Relaxed structures: CsAuZnSe2

One point defect at a time was put into CsAuZnSe2: Zn vacancy; Cs vacancy. The perfect cell has 30 atoms. Its lattice was held, and the atoms relaxed.

CsAuZnSe2 (C2/m), relaxed in r2SCAN:
{"group": "C2/m", "cell": {"a": 6.335, "b": 13.819, "c": 6.69, "beta": 90.0}, "sites": [["Au", "4f", 0.25, 0.25, 0.5], ["Cs", "4i", 0.25, 0.5, 0.2689], ["Se", "8j", 0.25, 0.1494, 0.1996], ["Zn", "4g", 0, 0.25, 0]]}

CsAuZnSe2 (started in C2/m), relaxed in PBEsol:
{"group": "Cmme", "cell": {"a": 6.218, "b": 13.492, "c": 6.669}, "sites": [["Au", "4d", 0, 0, 0.5], ["Cs", "4g", 0, 0.25, 0.2656], ["Se", "8m", 0, 0.1031, 0.7988], ["Zn", "4a", 0.25, 0, 0]]}

A neutral Zn vacancy in CsAuZnSe2 (C2/m), 30-atom cell, spin-polarized, relaxed in r2SCAN:
{"group": "C2", "cell": {"a": 14.804, "b": 13.819, "c": 9.213, "beta": 111.22}, "sites": [["Au", "4c", 0.083, 0.7516, 0.1667], ["Au", "4c", 0.0831, 0.2535, 0.1709], ["Au", "4c", 0.2483, 0.2455, 0.4981], ["Cs", "4c", 0.0065, 0.0046, 0.2483], ["Cs", "4c", 0.1589, 0.5004, 0.0872], ["Cs", "4c", 0.1709, 0.4962, 0.5739], ["Se", "4c", 0.0172, 0.3537, 0.7346], ["Se", "4c", 0.0188, 0.6518, 0.7353], ["Se", "4c", 0.1517, 0.8485, 0.6004], ["Se", "4c", 0.1569, 0.1418, 0.6051], ["Se", "4c", 0.1797, 0.1527, 0.0631], ["Se", "4c", 0.1867, 0.8498, 0.0709], ["Zn", "2b", 0, 0.7505, 0.5], ["Zn", "4c", 0.1601, 0.249, 0.8171], ["Zn", "4c", 0.17, 0.7507, 0.8375]]}

A neutral Zn vacancy in CsAuZnSe2 (C2/m), 30-atom cell, spin-polarized, relaxed in PBEsol:
{"group": "C2", "cell": {"a": 14.717, "b": 13.492, "c": 9.119, "beta": 112.01}, "sites": [["Au", "4c", 0.0819, 0.2535, 0.1667], ["Au", "4c", 0.0843, 0.7513, 0.169], ["Au", "4c", 0.2451, 0.2457, 0.4926], ["Cs", "4c", 0.005, 0.0033, 0.2485], ["Cs", "4c", 0.1597, 0.5003, 0.0876], ["Cs", "4c", 0.1697, 0.497, 0.5755], ["Se", "4c", 0.0156, 0.3573, 0.7345], ["Se", "4c", 0.0185, 0.6496, 0.736], ["Se", "4c", 0.1527, 0.8504, 0.6014], ["Se", "4c", 0.1541, 0.1397, 0.6001], ["Se", "4c", 0.1785, 0.15, 0.0601], ["Se", "4c", 0.1875, 0.8517, 0.0739], ["Zn", "2b", 0, 0.7507, 0.5], ["Zn", "4c", 0.1578, 0.2493, 0.8134], ["Zn", "4c", 0.1706, 0.7505, 0.8396]]}

A neutral Cs vacancy in CsAuZnSe2 (C2/m), 30-atom cell, spin-polarized, relaxed in r2SCAN:
29
Lattice="-6.335 0 6.6899 3.1675 -6.9093 6.6899 3.1675 6.9093 6.6899" pbc="T T T"
Au 0 -0.015 3.357
Se -0.02 -1.407 5.364
Zn -1.593 0.033 6.692
Zn 1.58 -0.033 6.729
Zn -4.733 0.064 6.71
Se -3.17 -1.385 8.01
Se 0.006 1.378 8.021
Se 3.169 -5.506 8.061
Se 3.169 -1.404 8.061
Cs -0.032 -3.455 8.482
Cs 3.183 3.455 8.483
Au 0.001 -6.892 10.03
Au -3.164 -0.016 10.033
Au 0.001 -0.018 10.03
Au 3.167 0.015 10.047
Cs -0.203 3.455 11.377
Cs 3.288 -3.455 11.501
Cs -3.104 -3.455 11.684
Se 0.018 -5.498 12.032
Se 0.018 -1.412 12.032
Se -3.162 1.323 12.071
Se 3.148 1.407 12.053
Se -3.162 5.587 12.071
Zn -1.565 -0.064 13.4
Zn 1.574 -0.033 13.382
Zn 4.748 0.033 13.419
Se 3.174 -1.378 14.711
Se -0.003 1.385 14.7
Au 0.004 0.016 16.723

A neutral Cs vacancy in CsAuZnSe2 (C2/m), 30-atom cell, spin-polarized, relaxed in PBEsol:
29
Lattice="-6.2184 0 6.6695 3.1092 -6.7461 6.6695 3.1092 6.7461 6.6695" pbc="T T T"
Au 0.004 -0.017 3.346
Se -0.02 -1.408 5.339
Zn -1.565 0.032 6.67
Zn 1.549 -0.034 6.717
Zn -4.643 0.064 6.686
Se 3.117 -5.339 8.047
Se -3.112 -1.39 7.993
Se 3.117 -1.407 8.047
Se 0 1.385 8.007
Se 0 5.361 8.007
Cs -0.029 -3.373 8.434
Cs 3.123 3.373 8.424
Au -0.001 -6.729 9.997
Au -3.108 -0.026 10.003
Au -0.001 -0.017 9.997
Au 3.114 0.017 10.016
Cs -0.176 3.373 11.369
Cs 3.217 -3.373 11.491
Cs -3.059 -3.373 11.666
Se 0.019 -5.33 11.982
Se 0.019 -1.416 11.982
Se -3.106 1.32 12.022
Se 3.089 1.408 12.009
Se -3.106 5.426 12.022
Zn 1.544 -0.032 13.339
Zn -1.534 -0.064 13.356
Zn 4.659 0.034 13.387
Se -0.003 1.39 14.662
Au 0.001 0.026 16.672
